Relaxed point defects in Ru4TeSe7 (P21)

Each is one defect in a periodic cell, named by the atoms that it adds and removes. Nearby atoms may have rearranged, and its site needn't be the most stable one. Unless it was free, the lattice is the bulk crystal's, which may come from another functional.

Ru in place of one Se atom (Ru33Se55Te8, charge +1, atomic moments summing to 1 μB), loosely relaxed in r2SCAN+rVV10:
96
Lattice="0.0814 0 -12.0316 -12.0328 0 0.0397 0.0407 12.03 -6.0158" pbc="T T T"
Se -8.165 11.302 -17.25
Se -2.207 11.29 -17.217
Ru -2.961 9.032 -16.508
Ru 0.098 11.978 -16.497
Se -11.143 9.728 -15.766
Se -5.22 9.758 -15.795
Se -0.678 6.719 -14.281
Se -8.184 9.748 -14.251
Se -6.606 6.758 -14.243
Se -2.19 9.721 -14.248
Ru -5.923 3.017 -13.516
Ru -8.859 6.035 -13.537
Ru -2.943 6.018 -13.5
Ru -11.932 8.972 -13.549
Ru -5.919 9.039 -13.518
Se -9.63 2.275 -12.817
Se -3.672 2.29 -12.811
Te -11.187 5.267 -12.764
Se -5.214 5.308 -12.787
Se -9.628 8.291 -12.812
Se -3.67 8.312 -12.793
Te -11.198 11.271 -12.757
Se -5.227 11.324 -12.767
Te -0.68 2.254 -11.265
Te -0.678 8.272 -11.262
Se -6.664 2.285 -11.232
Se -8.202 5.294 -11.232
Se -2.239 5.282 -11.211
Se -6.659 8.304 -11.235
Se -8.211 11.303 -11.229
Se -2.251 11.303 -11.19
Ru -5.955 0.008 -10.495
Ru -8.923 3.002 -10.528
Ru -3.019 3.014 -10.531
Ru -5.949 6.028 -10.501
Ru 0.061 5.969 -10.48
Ru -8.924 9.017 -10.523
Ru -3.008 9.042 -10.491
Ru 0.052 11.981 -10.476
Se -9.664 0.716 -9.794
Se -3.712 0.756 -9.776
Se -5.261 3.756 -9.793
Se -9.663 6.732 -9.787
Se -3.69 6.75 -9.773
Se -5.269 9.75 -9.772
Se -11.185 3.722 -9.75
Se -11.187 9.73 -9.745
Se -0.712 0.704 -8.27
Se -0.731 6.721 -8.268
Se -6.65 0.726 -8.229
Se -8.231 3.74 -8.246
Se -2.234 3.706 -8.229
Se -6.651 6.745 -8.231
Se -8.225 9.747 -8.232
Se -2.25 9.739 -8.223
Ru -8.912 0.017 -7.524
Ru -3.026 0.107 -7.451
Ru -11.936 2.955 -7.524
Ru -5.855 2.976 -7.478
Ru -8.903 6.03 -7.524
Ru -3.008 6.038 -7.479
Ru -11.977 8.972 -7.531
Ru -5.964 9.021 -7.498
Ru -3.611 2.361 -6.853
Se -9.652 2.277 -6.801
Te -11.228 5.266 -6.753
Se -5.241 5.302 -6.756
Se -9.67 8.29 -6.8
Se -3.714 8.306 -6.78
Se -5.259 11.316 -6.767
Te -11.24 11.276 -6.749
Te -0.726 2.241 -5.264
Se -6.678 2.269 -5.211
Se -8.243 5.291 -5.216
Se -2.285 5.292 -5.2
Se -6.698 8.298 -5.218
Te -0.716 8.266 -5.249
Ru -3.099 3.006 -4.563
Ru -5.993 -0.001 -4.481
Ru -8.962 2.997 -4.514
Ru -5.985 6.018 -4.482
Ru 0.026 5.961 -4.466
Ru -8.963 9.012 -4.509
Se -9.709 0.715 -3.773
Se -3.75 0.721 -3.766
Se -9.705 6.73 -3.771
Se -3.729 6.745 -3.753
Se -11.232 3.713 -3.732
Se -5.318 3.754 -3.746
Se -6.698 0.731 -2.202
Se -0.77 0.712 -2.243
Se -8.269 3.736 -2.217
Se -2.277 3.744 -2.197
Ru -8.955 0.013 -1.505
Ru -3.035 0.003 -1.463
Ru -12.015 2.965 -1.514

Ru in place of one Se atom (Ru33Se55Te8, charge +3, atomic moments summing to 0.9 μB), loosely relaxed in r2SCAN+rVV10:
96
Lattice="0.0814 0 -12.0316 -12.0328 0 0.0397 0.0407 12.03 -6.0158" pbc="T T T"
Se -8.141 11.304 -17.25
Se -2.177 11.357 -17.204
Ru -2.968 9.061 -16.497
Se -11.156 9.749 -15.752
Se -5.22 9.773 -15.797
Se -0.69 6.739 -14.281
Se -6.599 6.759 -14.263
Se -8.174 9.751 -14.258
Se -2.217 9.737 -14.227
Ru -5.902 3.026 -13.522
Ru -8.851 6.036 -13.548
Ru -2.946 6.027 -13.509
Ru -11.934 8.976 -13.531
Ru -5.925 9.036 -13.527
Se -9.604 2.26 -12.85
Se -3.615 2.305 -12.77
Te -11.176 5.275 -12.791
Se -5.211 5.31 -12.804
Se -9.616 8.304 -12.831
Se -3.674 8.315 -12.792
Se -5.217 11.312 -12.783
Te -11.176 11.268 -12.728
Se -6.618 2.294 -11.255
Se -8.177 5.303 -11.284
Se -2.296 5.314 -11.239
Se -6.65 8.315 -11.245
Te -0.676 8.291 -11.24
Se -8.185 11.306 -11.22
Se -2.249 11.3 -11.187
Te -0.425 2.508 -11.006
Ru -5.938 0.017 -10.504
Ru -9.002 3.001 -10.525
Ru -2.968 3.076 -10.46
Ru 0.038 5.857 -10.461
Ru -5.958 6.024 -10.514
Ru -8.919 9.024 -10.525
Ru -3.009 9.036 -10.474
Ru -11.935 0.004 -10.375
Ru -11.96 11.982 -10.417
Se -9.651 0.694 -9.768
Se -3.67 0.761 -9.769
Se -5.251 3.746 -9.792
Se -9.645 6.745 -9.832
Se -3.711 6.766 -9.763
Se -5.264 9.766 -9.776
Se -11.18 9.735 -9.72
Ru -10.765 4.149 -9.348
Se -6.631 0.726 -8.226
Se -0.765 0.663 -8.207
Se -8.194 3.695 -8.228
Se -2.292 3.745 -8.218
Se -6.657 6.744 -8.239
Se -0.775 6.754 -8.245
Se -8.224 9.746 -8.233
Se -2.262 9.756 -8.206
Ru -11.967 2.952 -7.694
Ru -8.972 5.957 -7.599
Ru 0.05 8.983 -7.555
Ru -8.897 0.012 -7.507
Ru -2.997 0.002 -7.466
Ru -5.948 3.013 -7.505
Ru -3.001 6.03 -7.481
Ru -5.978 9.03 -7.506
Se -9.638 2.237 -6.79
Se -3.712 2.281 -6.759
Se -5.267 5.301 -6.776
Se -9.687 8.291 -6.809
Se -3.722 8.326 -6.767
Se -5.245 11.322 -6.771
Te -11.284 5.277 -6.736
Te -11.237 11.302 -6.708
Se -6.679 2.285 -5.214
Te -0.691 2.252 -5.241
Se -8.251 5.28 -5.223
Se -2.303 5.294 -5.181
Se -6.704 8.309 -5.226
Te -0.73 8.289 -5.226
Ru -5.977 0.008 -4.485
Ru -8.961 2.998 -4.515
Ru -3.032 3.028 -4.482
Ru -5.988 6.03 -4.504
Ru 0.015 5.968 -4.458
Ru -8.965 9.016 -4.511
Se -9.694 0.707 -3.762
Se -5.287 3.751 -3.763
Se -9.703 6.737 -3.786
Se -3.737 6.767 -3.762
Se -3.719 0.738 -3.743
Se -11.225 3.711 -3.717
Se -6.672 0.732 -2.21
Se -0.759 0.739 -2.195
Se -8.235 3.738 -2.233
Se -2.269 3.726 -2.191
Ru -8.94 0.009 -1.495
Ru -3.018 0.011 -1.453
Ru -11.974 2.986 -1.478

Te in place of one Ru atom (Ru31Se56Te9, charge +2), loosely relaxed in r2SCAN+rVV10:
96
Lattice="0.0814 0 -12.0316 -12.0328 0 0.0397 0.0407 12.03 -6.0158" pbc="T T T"
Se -8.159 11.293 -17.257
Se -2.174 11.276 -17.249
Ru -2.959 9.012 -16.517
Ru -11.904 11.977 -16.489
Se -11.129 9.72 -15.779
Se -5.222 9.758 -15.797
Se -6.601 6.741 -14.252
Se -0.665 6.688 -14.275
Se -2.112 9.518 -14.312
Se -8.192 9.739 -14.257
Ru -11.91 8.947 -13.55
Ru -5.924 3.022 -13.521
Ru -8.854 6.03 -13.535
Ru -2.945 6 -13.493
Ru -5.945 9.021 -13.512
Te -2.951 12.018 -13.51
Se -9.623 2.277 -12.822
Se -3.664 2.308 -12.827
Te -11.173 5.26 -12.757
Se -5.214 5.3 -12.79
Se -9.61 8.283 -12.811
Se -3.683 8.286 -12.771
Se -5.437 11.247 -12.696
Te -11.181 11.252 -12.75
Se -6.666 2.297 -11.25
Te -0.666 2.264 -11.279
Te -0.666 8.256 -11.255
Se -8.199 5.291 -11.234
Se -2.231 5.293 -11.215
Se -6.667 8.292 -11.229
Se -8.229 11.313 -11.214
Se -2.183 11.216 -10.985
Ru -5.951 0.014 -10.531
Ru -8.922 3 -10.529
Ru -3.003 3.048 -10.518
Ru -5.949 6.023 -10.509
Ru -8.921 9.017 -10.521
Ru -3.006 9.014 -10.463
Ru 0.07 11.978 -10.461
Ru -11.961 5.966 -10.44
Se -3.742 0.815 -10
Se -9.636 0.709 -9.81
Se -11.176 3.724 -9.752
Se -5.276 3.761 -9.791
Se -9.659 6.731 -9.788
Se -3.697 6.734 -9.773
Se -5.273 9.75 -9.761
Se -11.177 9.724 -9.742
Se -0.515 0.77 -8.355
Se -2.237 3.742 -8.25
Se -0.725 6.721 -8.267
Se -6.66 0.764 -8.247
Se -8.243 3.743 -8.244
Se -6.659 6.759 -8.238
Se -2.255 9.717 -8.194
Se -8.226 9.752 -8.234
Ru -8.91 0.014 -7.526
Ru -11.958 2.974 -7.535
Ru -5.995 3.045 -7.505
Ru -8.908 6.033 -7.527
Ru -2.991 6.023 -7.497
Ru -11.978 8.972 -7.535
Ru -5.971 9.031 -7.504
Ru -2.989 12.025 -7.487
Se -9.663 2.284 -6.799
Se -5.276 5.336 -6.782
Se -9.665 8.291 -6.805
Se -3.725 8.295 -6.782
Te -11.226 11.272 -6.775
Se -5.262 11.311 -6.785
Se -3.798 2.515 -6.712
Te -11.231 5.278 -6.746
Te -0.707 8.256 -5.259
Se -6.715 2.303 -5.207
Te -0.714 2.262 -5.245
Se -8.243 5.296 -5.219
Se -2.276 5.294 -5.192
Se -6.698 8.301 -5.223
Ru -6.009 0.011 -4.459
Ru -8.966 3.007 -4.506
Ru -3.05 3.053 -4.469
Ru -5.987 6.027 -4.493
Ru 0.03 5.966 -4.462
Ru -8.958 9.009 -4.514
Se -9.702 0.73 -3.768
Se -5.313 3.762 -3.754
Se -9.695 6.727 -3.771
Se -3.731 6.735 -3.765
Se -3.755 0.752 -3.741
Se -11.222 3.721 -3.729
Se -6.695 0.746 -2.199
Se -0.761 0.719 -2.24
Se -8.265 3.738 -2.219
Se -2.275 3.732 -2.207
Ru -8.946 0.016 -1.508
Ru -12.011 2.967 -1.517

Te in place of one Ru atom (Ru31Se56Te9, charge +4), loosely relaxed in r2SCAN+rVV10:
96
Lattice="0.0814 0 -12.0316 -12.0328 0 0.0397 0.0407 12.03 -6.0158" pbc="T T T"
Se -8.166 11.297 -17.265
Se -2.185 11.278 -17.255
Ru -2.97 9.027 -16.52
Ru 0.102 11.974 -16.515
Se -11.131 9.724 -15.787
Se -5.237 9.749 -15.809
Se -6.611 6.739 -14.25
Se -0.666 6.693 -14.275
Se -2.113 9.519 -14.329
Se -8.196 9.738 -14.262
Ru -11.929 8.968 -13.55
Ru -5.923 3.019 -13.52
Ru -8.859 6.032 -13.537
Ru -2.948 6.001 -13.494
Ru -5.935 9.022 -13.524
Te -2.943 12.02 -13.507
Se -9.623 2.281 -12.82
Se -3.665 2.309 -12.823
Te -11.176 5.261 -12.757
Se -5.22 5.301 -12.789
Se -9.613 8.283 -12.817
Se -3.688 8.275 -12.785
Te -11.168 11.26 -12.752
Se -5.432 11.236 -12.701
Te -0.667 2.271 -11.276
Te -0.661 8.252 -11.258
Se -6.668 2.299 -11.25
Se -8.201 5.292 -11.233
Se -2.235 5.291 -11.214
Se -6.668 8.29 -11.233
Se -8.227 11.311 -11.215
Se -2.159 11.209 -10.975
Ru -5.952 0.007 -10.521
Ru -8.922 2.999 -10.525
Ru -3.002 3.034 -10.488
Ru -5.948 6.026 -10.508
Ru 0.07 5.963 -10.477
Ru -8.922 9.016 -10.525
Ru -3.012 9.028 -10.495
Ru 0.072 11.981 -10.47
Se -3.763 0.819 -10
Se -9.635 0.71 -9.809
Se -5.282 3.763 -9.788
Se -9.657 6.728 -9.789
Se -3.692 6.734 -9.774
Se -5.274 9.74 -9.766
Se -11.175 3.727 -9.748
Se -11.174 9.722 -9.743
Se -0.51 0.784 -8.353
Se -0.721 6.723 -8.266
Se -6.664 0.757 -8.25
Se -8.241 3.748 -8.239
Se -2.233 3.75 -8.234
Se -6.659 6.756 -8.237
Se -8.226 9.747 -8.237
Se -2.257 9.718 -8.196
Ru 0.05 8.977 -7.576
Ru -8.901 0.017 -7.526
Ru -11.966 2.974 -7.528
Ru -5.981 3.025 -7.511
Ru -8.906 6.033 -7.523
Ru -2.989 6.02 -7.496
Ru -5.967 9.028 -7.506
Ru -2.988 12.026 -7.484
Se -9.656 2.291 -6.795
Se -5.277 5.334 -6.782
Se -9.666 8.293 -6.807
Se -3.721 8.286 -6.787
Te -11.225 11.277 -6.772
Se -5.264 11.307 -6.789
Se -3.802 2.515 -6.697
Te -11.225 5.282 -6.746
Te -0.709 8.255 -5.261
Se -6.712 2.299 -5.201
Te -0.702 2.271 -5.234
Se -8.243 5.297 -5.214
Se -2.276 5.293 -5.186
Se -6.704 8.295 -5.229
Ru -5.985 0.012 -4.476
Ru -8.962 3.003 -4.5
Ru -3.043 3.037 -4.466
Ru -5.988 6.027 -4.492
Ru 0.028 5.965 -4.461
Ru -8.959 9.014 -4.516
Se -9.696 0.726 -3.763
Se -5.313 3.76 -3.752
Se -9.698 6.728 -3.774
Se -3.736 6.734 -3.769
Se -3.744 0.749 -3.735
Se -11.214 3.726 -3.723
Se -6.691 0.743 -2.203
Se -0.758 0.721 -2.238
Se -8.264 3.737 -2.216
Se -2.28 3.738 -2.203
Ru -8.942 0.016 -1.509
Ru -12.015 2.968 -1.516

Te in place of one Ru atom (Ru31Se56Te9, charge +3, atomic moments summing to 0.9 μB), loosely relaxed in r2SCAN+rVV10:
96
Lattice="0.0814 0 -12.0316 -12.0328 0 0.0397 0.0407 12.03 -6.0158" pbc="T T T"
Se -8.164 11.296 -17.262
Se -2.181 11.277 -17.251
Ru -2.962 9.018 -16.517
Ru -11.918 11.972 -16.482
Se -11.131 9.721 -15.778
Se -5.227 9.754 -15.802
Se -6.607 6.74 -14.251
Se -0.667 6.69 -14.276
Se -2.112 9.519 -14.319
Se -8.193 9.739 -14.262
Ru -8.858 6.029 -13.536
Ru -2.947 6.001 -13.492
Ru -11.92 8.955 -13.547
Ru -5.94 9.021 -13.517
Te -2.947 12.019 -13.508
Se -9.622 2.279 -12.82
Se -3.661 2.308 -12.824
Te -11.176 5.261 -12.756
Se -5.218 5.299 -12.791
Se -9.61 8.283 -12.817
Se -3.686 8.281 -12.777
Te -11.176 11.255 -12.751
Se -5.434 11.241 -12.698
Se -6.664 2.299 -11.251
Te -0.665 2.264 -11.276
Te -0.667 8.252 -11.255
Se -8.199 5.292 -11.232
Se -2.233 5.29 -11.213
Se -6.669 8.292 -11.23
Se -8.227 11.313 -11.216
Se -2.171 11.215 -10.98
Ru -5.954 0.01 -10.524
Ru -8.919 2.998 -10.526
Ru -3 3.038 -10.502
Ru -5.947 6.026 -10.51
Ru 0.071 5.965 -10.476
Ru -8.925 9.019 -10.526
Ru -3.01 9.024 -10.479
Ru -11.961 11.978 -10.425
Se -3.754 0.815 -9.998
Se -9.637 0.71 -9.81
Se -11.174 3.724 -9.751
Se -5.276 3.763 -9.791
Se -9.657 6.731 -9.79
Se -3.693 6.736 -9.774
Se -5.275 9.748 -9.764
Se -11.179 9.721 -9.741
Se -0.515 0.775 -8.354
Se -0.722 6.724 -8.264
Se -6.662 0.76 -8.247
Se -8.242 3.744 -8.24
Se -2.235 3.746 -8.241
Se -6.657 6.757 -8.238
Se -8.227 9.748 -8.238
Se -2.257 9.717 -8.195
Ru 0.051 8.977 -7.572
Ru -8.907 0.015 -7.527
Ru -11.962 2.972 -7.533
Ru -5.986 3.036 -7.511
Ru -8.905 6.033 -7.526
Ru -2.99 6.023 -7.497
Ru -5.971 9.031 -7.506
Ru -2.989 12.025 -7.487
Se -9.66 2.288 -6.796
Se -5.275 5.335 -6.781
Se -9.666 8.291 -6.808
Se -3.724 8.291 -6.783
Te -11.227 11.277 -6.772
Se -5.263 11.309 -6.785
Se -3.799 2.515 -6.706
Te -11.227 5.279 -6.748
Te -0.706 8.255 -5.258
Se -6.711 2.302 -5.207
Te -0.711 2.264 -5.241
Se -8.242 5.297 -5.217
Se -2.275 5.296 -5.189
Se -6.702 8.302 -5.225
Ru -5.998 0.013 -4.468
Ru -8.962 3.004 -4.501
Ru -3.049 3.048 -4.468
Ru -5.988 6.031 -4.493
Ru 0.031 5.964 -4.462
Ru -8.963 9.013 -4.518
Se -9.698 0.728 -3.766
Se -5.315 3.764 -3.755
Se -9.696 6.728 -3.773
Se -3.734 6.734 -3.766
Se -3.749 0.752 -3.74
Se -11.218 3.722 -3.727
Se -6.693 0.742 -2.2
Se -0.76 0.721 -2.24
Se -8.261 3.737 -2.216
Se -2.277 3.736 -2.205
Ru -8.945 0.015 -1.51
Ru -12.012 2.967 -1.516
Ru -6.001 3.017 -1.491

Te in place of one Ru atom (Ru31Se56Te9, charge +5, atomic moments summing to 0.9 μB), loosely relaxed in r2SCAN+rVV10:
96
Lattice="0.0814 0 -12.0316 -12.0328 0 0.0397 0.0407 12.03 -6.0158" pbc="T T T"
Se -8.167 11.296 -17.268
Se -2.189 11.28 -17.262
Ru -2.966 9.033 -16.514
Ru 0.096 11.974 -16.513
Se -11.13 9.725 -15.788
Se -5.238 9.749 -15.811
Se -0.663 6.689 -14.274
Se -2.105 9.498 -14.332
Se -8.196 9.737 -14.263
Se -6.609 6.739 -14.25
Ru -11.926 8.972 -13.55
Ru -5.926 3.021 -13.521
Ru -8.854 6.031 -13.538
Ru -2.947 6.003 -13.496
Ru -5.926 9.029 -13.518
Te -2.945 12.02 -13.507
Se -9.623 2.28 -12.821
Se -3.668 2.309 -12.826
Te -11.17 5.26 -12.756
Se -5.219 5.302 -12.786
Se -9.607 8.281 -12.814
Se -3.688 8.274 -12.779
Se -5.457 11.235 -12.695
Te -11.166 11.258 -12.743
Se -6.669 2.299 -11.252
Te -0.668 2.274 -11.278
Te -0.659 8.252 -11.256
Se -8.2 5.292 -11.232
Se -2.235 5.295 -11.216
Se -6.665 8.288 -11.229
Se -8.232 11.311 -11.21
Se -2.16 11.206 -10.973
Ru -5.953 0.007 -10.521
Ru -8.924 2.998 -10.525
Ru -3.003 3.037 -10.49
Ru -5.948 6.025 -10.507
Ru 0.069 5.963 -10.479
Ru -8.92 9.016 -10.524
Ru -3.011 9.026 -10.492
Ru -11.959 11.98 -10.424
Se -3.763 0.822 -10.002
Se -9.63 0.71 -9.812
Se -11.175 3.728 -9.75
Se -5.285 3.762 -9.79
Se -9.657 6.729 -9.791
Se -3.693 6.731 -9.772
Se -5.274 9.738 -9.763
Se -11.172 9.722 -9.741
Se -0.486 0.786 -8.359
Se -6.664 0.758 -8.258
Se -0.721 6.721 -8.269
Se -8.246 3.749 -8.241
Se -2.231 3.75 -8.238
Se -6.662 6.756 -8.238
Se -8.223 9.747 -8.236
Se -2.252 9.717 -8.194
Ru -8.901 0.016 -7.525
Ru -11.975 2.969 -7.533
Ru -5.986 3.018 -7.512
Ru -8.909 6.033 -7.525
Ru -2.99 6.019 -7.493
Ru -11.978 8.973 -7.536
Ru -5.967 9.027 -7.502
Ru -2.989 12.025 -7.486
Se -9.655 2.292 -6.794
Se -5.28 5.338 -6.783
Se -9.663 8.291 -6.806
Se -3.716 8.286 -6.786
Te -11.225 11.275 -6.772
Se -5.266 11.307 -6.79
Se -3.81 2.537 -6.693
Te -11.224 5.284 -6.746
Te -0.705 8.255 -5.261
Se -6.714 2.297 -5.198
Te -0.7 2.27 -5.23
Se -8.243 5.299 -5.215
Se -2.274 5.294 -5.183
Se -6.706 8.295 -5.227
Ru -5.983 0.009 -4.477
Ru -8.964 3.005 -4.501
Ru -3.048 3.032 -4.471
Ru -5.988 6.03 -4.493
Ru 0.028 5.964 -4.461
Ru -8.961 9.016 -4.517
Se -9.695 0.73 -3.762
Se -5.318 3.761 -3.753
Se -9.696 6.727 -3.775
Se -3.737 6.733 -3.772
Se -3.742 0.747 -3.73
Se -11.215 3.729 -3.724
Se -6.693 0.744 -2.202
Se -0.761 0.723 -2.234
Se -8.265 3.739 -2.218
Se -2.285 3.738 -2.203
Ru -8.944 0.015 -1.511
Ru -12.014 2.969 -1.52

Se in place of one Ru atom (Ru31Se57Te8, charge +2), loosely relaxed in r2SCAN+rVV10:
96
Lattice="0.0814 0 -12.0316 -12.0328 0 0.0397 0.0407 12.03 -6.0158" pbc="T T T"
Se -8.159 11.302 -17.258
Se -2.183 11.287 -17.236
Ru -2.956 9.026 -16.505
Ru -11.913 11.983 -16.482
Se -11.135 9.726 -15.779
Se -5.22 9.762 -15.795
Se -0.667 6.697 -14.276
Se -2.125 9.572 -14.296
Se -8.194 9.745 -14.257
Se -6.605 6.747 -14.246
Ru -11.92 8.96 -13.554
Ru -8.861 6.026 -13.542
Ru -2.944 6.009 -13.5
Ru -5.938 9.036 -13.514
Se -2.953 12.025 -13.515
Se -9.625 2.276 -12.825
Se -3.661 2.299 -12.818
Te -11.179 5.254 -12.764
Se -5.212 5.3 -12.793
Se -9.612 8.281 -12.813
Se -3.681 8.298 -12.781
Te -11.186 11.262 -12.76
Se -5.375 11.265 -12.711
Te -0.667 2.267 -11.279
Te -0.669 8.264 -11.259
Se -6.664 2.299 -11.248
Se -8.198 5.295 -11.237
Se -2.232 5.296 -11.216
Se -6.663 8.297 -11.231
Se -8.222 11.311 -11.218
Se -2.201 11.227 -11.042
Ru -5.945 0.017 -10.517
Ru -8.926 3.003 -10.533
Ru -3.003 3.042 -10.504
Ru -5.945 6.025 -10.511
Ru -8.922 9.017 -10.524
Ru -3.008 9.024 -10.477
Ru 0.057 11.969 -10.473
Ru -11.958 5.971 -10.447
Se -3.734 0.806 -9.948
Se -9.638 0.715 -9.803
Se -5.275 3.759 -9.788
Se -9.656 6.73 -9.786
Se -3.694 6.736 -9.769
Se -5.273 9.749 -9.763
Se -11.181 3.725 -9.749
Se -11.179 9.721 -9.739
Se -0.573 0.756 -8.342
Se -0.721 6.718 -8.27
Se -6.649 0.757 -8.237
Se -8.241 3.744 -8.246
Se -2.244 3.733 -8.239
Se -6.654 6.756 -8.237
Se -8.223 9.748 -8.236
Se -2.253 9.718 -8.203
Ru 0.052 8.971 -7.568
Ru -8.905 0.018 -7.523
Ru -11.968 2.964 -7.534
Ru -5.986 3.037 -7.501
Ru -8.904 6.032 -7.521
Ru -2.987 6.02 -7.488
Ru -5.968 9.031 -7.499
Ru -2.991 12.019 -7.486
Se -9.661 2.286 -6.797
Se -5.269 5.332 -6.777
Se -9.666 8.291 -6.806
Se -3.72 8.296 -6.779
Te -11.227 11.274 -6.771
Se -5.262 11.313 -6.78
Se -3.79 2.464 -6.722
Te -11.23 5.273 -6.747
Te -0.71 8.255 -5.253
Se -6.707 2.297 -5.206
Te -0.716 2.255 -5.246
Se -8.243 5.289 -5.215
Se -2.278 5.287 -5.189
Se -6.699 8.303 -5.219
Ru -5.997 0.006 -4.471
Ru -8.963 2.998 -4.501
Ru -3.048 3.035 -4.473
Ru -5.99 6.028 -4.488
Ru 0.03 5.962 -4.462
Ru -8.96 9.017 -4.515
Se -9.709 0.72 -3.77
Se -3.747 0.739 -3.75
Se -5.308 3.759 -3.758
Se -9.697 6.732 -3.776
Se -3.732 6.741 -3.765
Se -11.221 3.717 -3.733
Se -6.697 0.74 -2.203
Se -0.766 0.71 -2.245
Se -8.258 3.734 -2.217
Se -2.28 3.734 -2.204
Ru -8.948 0.012 -1.511
Ru -12.016 2.958 -1.525
Ru -5.997 3.015 -1.493

Se in place of one Ru atom (Ru31Se57Te8, charge +4, atomic moments summing to 1.9 μB), relaxed in r2SCAN+rVV10:
96
Lattice="0.0814 0 -12.0316 -12.0328 0 0.0397 0.0407 12.03 -6.0158" pbc="T T T"
Se -8.161 11.299 -17.264
Se -2.189 11.284 -17.25
Ru -2.959 9.035 -16.508
Ru 0.101 11.976 -16.512
Se -11.128 9.724 -15.784
Se -5.225 9.755 -15.8
Se -0.666 6.694 -14.278
Se -2.114 9.554 -14.311
Se -8.189 9.742 -14.258
Se -6.609 6.744 -14.247
Ru -11.925 8.967 -13.554
Ru -8.858 6.028 -13.54
Ru -2.943 6.004 -13.498
Ru -5.919 9.039 -13.512
Se -2.948 12.02 -13.51
Se -9.624 2.281 -12.819
Se -3.666 2.304 -12.824
Te -11.177 5.26 -12.759
Se -5.216 5.302 -12.789
Se -9.607 8.281 -12.816
Se -3.677 8.286 -12.788
Te -11.182 11.261 -12.759
Se -5.402 11.255 -12.704
Te -0.667 2.269 -11.278
Te -0.663 8.253 -11.261
Se -6.664 2.3 -11.246
Se -8.2 5.292 -11.233
Se -2.235 5.292 -11.217
Se -6.663 8.296 -11.229
Se -8.226 11.311 -11.215
Se -2.176 11.217 -11.011
Ru -5.939 0.014 -10.508
Ru -8.922 2.998 -10.523
Ru -3.004 3.028 -10.489
Ru -5.945 6.027 -10.509
Ru 0.067 5.961 -10.48
Ru -8.921 9.017 -10.526
Ru -3.01 9.035 -10.496
Ru 0.059 11.975 -10.478
Se -3.746 0.813 -9.966
Se -9.634 0.711 -9.807
Se -11.178 3.722 -9.75
Se -5.281 3.761 -9.786
Se -9.658 6.73 -9.79
Se -3.693 6.735 -9.773
Se -5.275 9.746 -9.764
Se -11.177 9.722 -9.746
Se -0.545 0.765 -8.351
Se -0.723 6.719 -8.269
Se -6.65 0.757 -8.241
Se -8.246 3.747 -8.238
Se -2.244 3.739 -8.232
Se -6.656 6.757 -8.236
Se -8.224 9.748 -8.236
Se -2.252 9.72 -8.197
Ru 0.047 2.96 -7.577
Ru -8.903 0.016 -7.523
Ru -5.985 3.023 -7.506
Ru -8.906 6.035 -7.523
Ru -2.994 6.017 -7.495
Ru -11.979 8.973 -7.536
Ru -5.966 9.031 -7.498
Ru -2.988 12.024 -7.486
Se -9.664 2.287 -6.797
Se -5.276 5.333 -6.778
Se -9.663 8.292 -6.804
Se -3.716 8.29 -6.785
Te -11.225 11.276 -6.771
Se -5.261 11.31 -6.783
Se -3.8 2.479 -6.714
Te -11.224 5.277 -6.749
Te -0.705 8.257 -5.258
Se -6.714 2.299 -5.203
Te -0.716 2.264 -5.24
Se -8.243 5.297 -5.214
Se -2.279 5.291 -5.188
Se -6.698 8.3 -5.221
Ru -5.983 0.01 -4.479
Ru -8.967 3.002 -4.503
Ru -3.054 3.033 -4.477
Ru -5.987 6.031 -4.489
Ru 0.026 5.962 -4.464
Ru -8.955 9.016 -4.513
Se -9.698 0.725 -3.763
Se -5.317 3.759 -3.756
Se -9.698 6.727 -3.775
Se -3.733 6.738 -3.769
Se -3.74 0.744 -3.741
Se -11.221 3.721 -3.731
Se -6.692 0.741 -2.203
Se -0.763 0.719 -2.241
Se -8.264 3.736 -2.219
Se -2.284 3.736 -2.206
Ru -8.944 0.016 -1.508
Ru -12.017 2.966 -1.523
Ru -6.004 3.018 -1.489
